Relaxed crystal structures

LiFe2P2 (P4mm), relaxed in r2SCAN:
{"group": "P4mm", "cell": {"a": 3.767, "c": 5.982}, "sites": [["Fe", "2c", 0.5, 0, 0], ["P", "1a", 0, 0, 0.2081], ["P", "1b", 0.5, 0.5, 0.7873], ["Li", "1a", 0, 0, 0.6296]]}

LiFe2P2 (P-4m2), relaxed in r2SCAN:
{"group": "P-4m2", "cell": {"a": 3.787, "c": 6.042}, "sites": [["Fe", "1a", 0, 0, 0], ["Fe", "1b", 0.5, 0.5, 0], ["P", "2g", 0, 0.5, 0.2128], ["Li", "1d", 0, 0, 0.5]]}

Li3Fe4P4 (P4mm), relaxed in r2SCAN:
{"group": "P4mm", "cell": {"a": 5.244, "c": 6.095}, "sites": [["Fe", "4d", 0.2469, 0.2469, 0], ["P", "1a", 0, 0, 0.2306], ["P", "1b", 0.5, 0.5, 0.2126], ["P", "2c", 0.5, 0, 0.7824], ["Li", "1a", 0, 0, 0.6483], ["Li", "2c", 0.5, 0, 0.3612]]}

Li5Fe6P6 (Cmm2), relaxed in r2SCAN:
{"group": "Cmm2", "cell": {"a": 5.34, "b": 15.52, "c": 6.073}, "sites": [["Fe", "8f", 0.2502, 0.0847, 0], ["Fe", "4c", 0.25, 0.25, 0.0081], ["P", "2a", 0, 0, 0.2141], ["P", "4e", 0, 0.3335, 0.2306], ["P", "2b", 0, 0.5, 0.7816], ["P", "4e", 0, 0.1676, 0.7837], ["Li", "4e", 0, 0.3324, 0.6539], ["Li", "2b", 0, 0.5, 0.3608], ["Li", "4e", 0, 0.1638, 0.3603]]}

Li5Fe6P6 (Cmm2), relaxed in PBEsol:
{"group": "Cmm2", "cell": {"a": 5.127, "b": 15.386, "c": 5.857}, "sites": [["Fe", "8f", 0.2495, 0.083, 0], ["Fe", "4c", 0.25, 0.25, 0.0032], ["P", "2a", 0, 0, 0.2059], ["P", "4e", 0, 0.3338, 0.2096], ["P", "2b", 0, 0.5, 0.7916], ["P", "4e", 0, 0.1665, 0.7937], ["Li", "4e", 0, 0.3335, 0.6552], ["Li", "2b", 0, 0.5, 0.3542], ["Li", "4e", 0, 0.1633, 0.3522]]}
